Relaxed point defects in SnO2 (Pbcn)

Each is one defect in a periodic cell, named by the atoms that it adds and removes. Nearby atoms may have rearranged, and its site needn't be the most stable one. Unless it was free, the lattice is the bulk crystal's, which may come from another functional.

Rh in place of one Sn atom (O64RhSn31, charge -1), loosely relaxed in r2SCAN:
96
Lattice="9.4622 -5.7446 0 9.4622 5.7446 0 0 -5.7446 10.4772" pbc="T T T"
O 6 -3.494 0.408
O 10.705 -3.483 0.396
O 1.107 -0.58 0.411
O 5.839 -0.629 0.426
O 10.553 -0.602 0.413
O 15.269 -0.615 0.401
O 6.013 2.263 0.419
O 10.734 2.273 0.415
Rh 9.462 -4.869 1.306
Sn 7.132 -1.961 1.314
Sn 11.794 -1.961 1.299
Sn 2.356 -1.892 1.314
Sn 16.57 -1.892 1.299
Sn 4.742 0.946 1.31
Sn 14.181 0.946 1.302
Sn 9.462 0.959 1.306
O 8.221 -3.482 2.221
O 12.925 -3.493 2.207
O 3.657 -0.616 2.213
O 8.373 -0.602 2.202
O 13.087 -0.629 2.188
O 17.817 -0.578 2.205
O 8.191 2.273 2.198
O 12.911 2.263 2.196
O 5.792 -5.128 3.033
O 10.543 -5.128 3.031
O 1.276 -2.252 3.034
O 6.015 -2.256 3.037
O 15.476 -2.243 3.024
O 5.826 0.626 3.04
O 10.543 0.629 3.034
O 10.766 -2.227 3.06
Sn 9.463 -6.663 3.908
Sn 7.123 -3.837 3.898
Sn 11.808 -3.837 3.914
Sn 4.742 -0.951 3.931
Sn 14.174 -0.956 3.916
Sn 9.458 -0.949 3.92
Sn 7.103 1.941 3.92
Sn 11.827 1.929 3.92
O 13.107 -5.13 4.825
O 3.462 -2.261 4.827
O 8.191 -2.254 4.829
O 12.92 -2.272 4.828
O 17.652 -2.242 4.818
O 8.369 0.621 4.816
O 13.089 0.611 4.826
O 8.36 -5.137 4.853
O 5.809 -6.371 5.646
O 1.275 -3.492 5.644
O 6.016 -3.502 5.639
O 15.473 -3.49 5.645
O 10.55 -0.619 5.646
O 10.556 -6.363 5.651
O 10.739 -3.493 5.661
O 5.822 -0.62 5.655
Sn 7.097 -7.667 6.545
Sn 11.826 -7.68 6.549
Sn 4.731 -4.796 6.546
Sn 14.193 -4.792 6.546
Sn 7.098 -1.935 6.543
Sn 11.828 -1.922 6.547
Sn 9.459 0.944 6.539
Sn 9.467 -4.801 6.554
O 8.376 -6.364 7.445
O 13.103 -6.365 7.435
O 8.187 -3.492 7.447
O 12.914 -3.489 7.446
O 17.648 -3.492 7.431
O 8.369 -0.619 7.44
O 13.117 -0.626 7.445
O 3.446 -3.501 7.452
O 1.101 -5.136 8.241
O 6.005 -8.016 8.264
O 10.734 -7.998 8.264
O 5.834 -5.133 8.266
O 10.554 -5.123 8.277
O 15.278 -5.129 8.267
O 6.001 -2.26 8.265
O 10.735 -2.242 8.275
Sn 4.751 -6.7 9.176
Sn 9.468 -6.694 9.172
Sn 14.183 -6.695 9.161
Sn 2.339 -3.837 9.194
Sn 7.096 -3.815 9.172
Sn 11.822 -3.805 9.172
Sn 16.579 -3.837 9.178
Sn 9.461 -0.918 9.184
O 8.161 -7.972 10.032
O 12.912 -8.002 10.055
O 3.668 -5.13 10.059
O 8.379 -5.116 10.058
O 13.097 -5.12 10.051
O 17.842 -5.129 10.062
O 8.187 -2.252 10.057
O 12.912 -2.243 10.067

Rh in place of one Sn atom (O64RhSn31, charge +1, atomic moments summing to 1.9 μB), loosely relaxed in r2SCAN:
96
Lattice="9.4622 -5.7446 0 9.4622 5.7446 0 0 -5.7446 10.4772" pbc="T T T"
O 6.022 -3.494 0.414
O 1.056 -0.582 0.448
O 5.812 -0.62 0.41
O 10.544 -0.633 0.413
O 15.293 -0.609 0.395
O 5.996 2.257 0.404
O 10.734 2.273 0.413
O 10.68 -3.584 0.474
Rh 9.462 -4.875 1.302
Sn 2.382 -1.928 1.319
Sn 7.114 -1.924 1.28
Sn 11.813 -1.92 1.336
Sn 16.542 -1.928 1.294
Sn 4.727 0.945 1.308
Sn 14.197 0.947 1.306
Sn 9.462 0.951 1.306
O 8.246 -3.578 2.147
O 12.901 -3.494 2.198
O 3.634 -0.611 2.219
O 8.382 -0.632 2.202
O 13.115 -0.618 2.204
O 17.868 -0.579 2.162
O 8.19 2.273 2.201
O 12.928 2.257 2.211
O 5.849 -5.138 3.016
O 10.506 -5.097 2.977
O 6.049 -2.269 3.012
O 1.279 -2.25 3.027
O 15.481 -2.244 3.025
O 5.823 0.615 3.026
O 10.55 0.623 3.03
O 10.739 -2.243 3.051
Sn 9.474 -6.704 3.933
Sn 7.113 -3.828 3.921
Sn 11.829 -3.812 3.928
Sn 4.746 -0.958 3.924
Sn 9.464 -0.936 3.939
Sn 14.198 -0.944 3.931
Sn 7.094 1.925 3.924
Sn 11.831 1.923 3.932
O 8.399 -5.127 4.802
O 13.103 -5.129 4.815
O 3.464 -2.259 4.823
O 8.193 -2.261 4.817
O 12.922 -2.252 4.823
O 17.644 -2.246 4.812
O 8.369 0.622 4.825
O 13.11 0.62 4.82
O 5.826 -6.35 5.648
O 10.571 -6.347 5.637
O 1.271 -3.48 5.65
O 6.017 -3.491 5.642
O 10.741 -3.483 5.648
O 15.469 -3.484 5.646
O 5.823 -0.615 5.646
O 10.548 -0.607 5.666
Sn 7.091 -7.662 6.543
Sn 11.832 -7.669 6.549
Sn 4.731 -4.786 6.546
Sn 9.469 -4.787 6.545
Sn 14.193 -4.793 6.545
Sn 7.093 -1.924 6.544
Sn 11.835 -1.918 6.547
Sn 9.456 0.958 6.548
O 8.377 -6.352 7.426
O 13.102 -6.36 7.445
O 8.191 -3.479 7.443
O 12.918 -3.484 7.445
O 17.646 -3.482 7.444
O 13.099 -0.605 7.443
O 3.446 -3.491 7.45
O 8.355 -0.602 7.456
O 6.003 -7.995 8.267
O 10.732 -8.006 8.278
O 1.06 -5.123 8.294
O 5.812 -5.123 8.273
O 10.554 -5.124 8.268
O 15.282 -5.128 8.277
O 5.999 -2.259 8.27
O 10.745 -2.248 8.278
Sn 4.727 -6.688 9.162
Sn 9.46 -6.681 9.154
Sn 14.179 -6.702 9.168
Sn 2.352 -3.829 9.171
Sn 7.092 -3.822 9.16
Sn 11.831 -3.82 9.167
Sn 16.554 -3.809 9.161
Sn 9.454 -0.963 9.156
O 8.189 -7.991 10.041
O 12.876 -8.014 10.082
O 3.612 -5.14 10.078
O 8.373 -5.122 10.062
O 13.1 -5.132 10.067
O 17.88 -5.098 10.114
O 8.183 -2.249 10.065
O 12.907 -2.244 10.067

Rh in place of one Sn atom (O64RhSn31, charge +3, atomic moments summing to 1.9 μB), loosely relaxed in r2SCAN:
96
Lattice="9.4622 -5.7446 0 9.4622 5.7446 0 0 -5.7446 10.4772" pbc="T T T"
O 6.065 -3.495 0.446
O 1.053 -0.586 0.45
O 5.788 -0.603 0.393
O 10.54 -0.633 0.412
O 15.303 -0.604 0.397
O 5.982 2.257 0.392
O 10.741 2.272 0.409
O 10.632 -3.617 0.525
Rh 9.462 -4.901 1.307
Sn 2.397 -1.946 1.319
Sn 7.1 -1.866 1.261
Sn 16.527 -1.947 1.293
Sn 4.715 0.954 1.304
Sn 9.462 0.961 1.306
Sn 14.209 0.955 1.309
Sn 11.826 -1.866 1.355
O 8.294 -3.615 2.092
O 12.86 -3.496 2.169
O 3.622 -0.604 2.217
O 8.387 -0.633 2.204
O 13.139 -0.603 2.221
O 17.871 -0.584 2.164
O 8.183 2.272 2.205
O 12.942 2.258 2.222
O 10.502 -5.125 2.938
O 5.891 -5.143 3.009
O 1.273 -2.253 3.019
O 6.071 -2.274 2.997
O 10.712 -2.262 3.039
O 15.469 -2.261 3.021
O 5.816 0.608 3.016
O 10.561 0.611 3.023
Sn 7.104 -3.816 3.947
Sn 11.841 -3.809 3.924
Sn 4.746 -0.965 3.918
Sn 14.224 -0.951 3.944
Sn 9.465 -0.926 3.95
Sn 7.084 1.914 3.931
Sn 11.829 1.918 3.936
Sn 9.464 -6.742 3.955
O 8.433 -5.106 4.763
O 13.099 -5.132 4.807
O 3.463 -2.26 4.818
O 8.195 -2.26 4.813
O 17.627 -2.255 4.821
O 12.914 -2.242 4.805
O 8.37 0.623 4.832
O 13.133 0.624 4.807
O 10.572 -6.338 5.632
O 1.27 -3.469 5.649
O 6.014 -3.48 5.649
O 10.747 -3.481 5.631
O 15.458 -3.479 5.649
O 5.822 -0.609 5.638
O 5.84 -6.336 5.656
O 10.553 -0.595 5.675
Sn 11.836 -7.658 6.544
Sn 4.731 -4.779 6.546
Sn 9.47 -4.771 6.537
Sn 14.193 -4.796 6.545
Sn 7.089 -1.913 6.547
Sn 11.84 -1.92 6.539
Sn 7.084 -7.665 6.552
Sn 9.455 0.974 6.553
O 8.372 -6.34 7.417
O 3.45 -3.479 7.442
O 8.193 -3.469 7.442
O 12.929 -3.479 7.443
O 13.086 -0.592 7.436
O 13.104 -6.355 7.453
O 17.64 -3.479 7.461
O 8.353 -0.592 7.46
O 6.011 -7.987 8.288
O 10.73 -8.005 8.279
O 1.029 -5.105 8.329
O 5.79 -5.119 8.286
O 10.553 -5.122 8.261
O 15.286 -5.131 8.287
O 6.002 -2.259 8.274
O 10.759 -2.254 8.27
Sn 4.701 -6.695 9.149
Sn 9.46 -6.671 9.144
Sn 2.36 -3.816 9.145
Sn 9.461 -0.995 9.137
Sn 14.18 -6.712 9.174
Sn 7.095 -3.827 9.156
Sn 11.838 -3.829 9.16
Sn 16.548 -3.808 9.169
O 8.215 -8.006 10.055
O 12.854 -8.019 10.097
O 3.568 -5.145 10.084
O 8.362 -5.134 10.068
O 13.108 -5.136 10.074
O 8.191 -2.252 10.073
O 12.918 -2.262 10.07
O 17.885 -5.125 10.152

Rh in place of one Sn atom (O64RhSn31, atomic moments summing to 1 μB), loosely relaxed in r2SCAN:
96
Lattice="9.4622 -5.7446 0 9.4622 5.7446 0 0 -5.7446 10.4772" pbc="T T T"
O 6.003 -3.491 0.406
O 1.063 -0.581 0.446
O 5.827 -0.622 0.415
O 10.547 -0.628 0.415
O 15.274 -0.617 0.4
O 6.004 2.26 0.409
O 10.734 2.272 0.419
O 10.7 -3.555 0.452
Rh 9.462 -4.871 1.306
Sn 2.366 -1.91 1.324
Sn 7.12 -1.946 1.289
Sn 11.806 -1.946 1.324
Sn 16.56 -1.91 1.289
Sn 4.734 0.946 1.309
Sn 14.189 0.946 1.304
Sn 9.462 0.95 1.306
O 8.226 -3.553 2.165
O 12.921 -3.491 2.208
O 3.652 -0.617 2.214
O 8.379 -0.628 2.2
O 13.099 -0.622 2.199
O 17.862 -0.58 2.168
O 8.191 2.272 2.195
O 12.92 2.26 2.205
O 5.827 -5.134 3.022
O 10.537 -5.119 3.017
O 1.276 -2.252 3.036
O 6.038 -2.265 3.022
O 15.487 -2.236 3.021
O 5.828 0.621 3.032
O 10.547 0.625 3.031
O 10.748 -2.239 3.058
Sn 9.473 -6.672 3.925
Sn 7.121 -3.833 3.911
Sn 11.819 -3.828 3.923
Sn 4.748 -0.954 3.927
Sn 14.188 -0.95 3.923
Sn 9.462 -0.941 3.931
Sn 7.101 1.937 3.919
Sn 11.83 1.926 3.927
O 8.374 -5.132 4.834
O 13.108 -5.13 4.822
O 3.464 -2.259 4.824
O 8.192 -2.257 4.82
O 12.921 -2.262 4.827
O 17.651 -2.239 4.812
O 8.371 0.624 4.817
O 13.102 0.616 4.822
O 5.817 -6.36 5.647
O 1.275 -3.484 5.647
O 6.016 -3.495 5.639
O 15.473 -3.485 5.643
O 10.564 -6.353 5.65
O 10.741 -3.486 5.657
O 5.824 -0.617 5.65
O 10.55 -0.611 5.654
Sn 7.095 -7.663 6.543
Sn 11.83 -7.674 6.549
Sn 4.731 -4.792 6.546
Sn 14.194 -4.79 6.546
Sn 7.094 -1.929 6.543
Sn 11.83 -1.918 6.548
Sn 9.458 0.954 6.541
Sn 9.467 -4.791 6.551
O 8.376 -6.356 7.437
O 13.102 -6.361 7.441
O 8.187 -3.484 7.444
O 12.914 -3.485 7.448
O 17.647 -3.485 7.435
O 8.361 -0.608 7.441
O 13.108 -0.615 7.444
O 3.447 -3.494 7.453
O 6.004 -8.005 8.266
O 10.733 -8.002 8.272
O 1.087 -5.13 8.259
O 5.822 -5.127 8.27
O 10.553 -5.12 8.276
O 15.277 -5.129 8.271
O 5.999 -2.258 8.268
O 10.737 -2.239 8.28
Sn 4.737 -6.694 9.169
Sn 9.463 -6.686 9.161
Sn 14.177 -6.698 9.165
Sn 2.341 -3.833 9.181
Sn 7.094 -3.818 9.164
Sn 11.824 -3.807 9.173
Sn 16.567 -3.827 9.168
Sn 9.452 -0.927 9.167
O 8.178 -7.984 10.035
O 12.887 -8.01 10.07
O 3.633 -5.135 10.071
O 8.376 -5.12 10.06
O 13.095 -5.124 10.06
O 17.849 -5.118 10.075
O 8.188 -2.251 10.055
O 12.901 -2.236 10.071

Rh in place of one Sn atom (O64RhSn31, charge +2, atomic moments summing to 2.8 μB), loosely relaxed in r2SCAN:
96
Lattice="9.4622 -5.7446 0 9.4622 5.7446 0 0 -5.7446 10.4772" pbc="T T T"
O 6.055 -3.496 0.442
O 1.054 -0.586 0.444
O 5.797 -0.608 0.398
O 10.538 -0.631 0.41
O 15.3 -0.606 0.399
O 5.989 2.258 0.397
O 10.736 2.273 0.407
O 10.644 -3.596 0.508
Rh 9.463 -4.89 1.308
Sn 2.39 -1.94 1.317
Sn 7.106 -1.877 1.266
Sn 11.82 -1.875 1.349
Sn 16.534 -1.941 1.295
Sn 4.722 0.95 1.301
Sn 9.462 0.96 1.306
Sn 14.201 0.951 1.311
O 8.28 -3.595 2.109
O 12.868 -3.497 2.172
O 3.624 -0.605 2.216
O 8.388 -0.631 2.204
O 13.128 -0.608 2.217
O 17.871 -0.586 2.169
O 8.187 2.274 2.207
O 12.935 2.259 2.217
O 10.504 -5.119 2.939
O 5.869 -5.139 3.012
O 1.278 -2.25 3.023
O 6.065 -2.269 2.998
O 10.722 -2.258 3.045
O 15.472 -2.252 3.025
O 5.817 0.611 3.017
O 10.557 0.618 3.026
Sn 9.464 -6.736 3.95
Sn 7.099 -3.823 3.934
Sn 11.845 -3.807 3.927
Sn 4.745 -0.962 3.918
Sn 9.467 -0.928 3.947
Sn 14.213 -0.94 3.94
Sn 7.085 1.916 3.928
Sn 11.834 1.919 3.936
O 8.423 -5.112 4.77
O 13.103 -5.13 4.809
O 3.463 -2.259 4.821
O 8.193 -2.263 4.808
O 17.631 -2.256 4.823
O 12.923 -2.246 4.812
O 8.369 0.622 4.831
O 13.121 0.623 4.819
O 10.571 -6.344 5.629
O 6.015 -3.483 5.645
O 10.745 -3.484 5.632
O 5.823 -0.613 5.64
O 5.837 -6.341 5.653
O 1.269 -3.475 5.652
O 15.464 -3.484 5.651
O 10.549 -0.603 5.674
Sn 11.833 -7.663 6.547
Sn 4.731 -4.78 6.546
Sn 9.471 -4.781 6.538
Sn 14.194 -4.798 6.546
Sn 7.092 -1.918 6.545
Sn 11.841 -1.92 6.538
Sn 7.084 -7.665 6.555
Sn 9.455 0.964 6.554
O 8.377 -6.348 7.417
O 3.448 -3.483 7.447
O 8.194 -3.475 7.439
O 12.923 -3.483 7.441
O 13.089 -0.597 7.438
O 13.103 -6.358 7.451
O 17.643 -3.484 7.46
O 8.355 -0.599 7.462
O 6.003 -7.99 8.281
O 10.731 -8.008 8.284
O 1.04 -5.111 8.322
O 5.803 -5.121 8.274
O 10.554 -5.123 8.262
O 15.284 -5.13 8.285
O 6 -2.258 8.271
O 10.756 -2.256 8.27
Sn 9.458 -6.673 9.145
Sn 9.462 -0.99 9.143
Sn 4.713 -6.684 9.152
Sn 14.18 -6.707 9.173
Sn 2.364 -3.823 9.157
Sn 7.09 -3.826 9.155
Sn 11.839 -3.828 9.163
Sn 16.543 -3.807 9.166
O 8.205 -8.004 10.048
O 12.861 -8.015 10.094
O 3.591 -5.14 10.08
O 8.365 -5.127 10.066
O 13.105 -5.135 10.075
O 12.915 -2.252 10.066
O 8.186 -2.25 10.068
O 17.883 -5.12 10.152
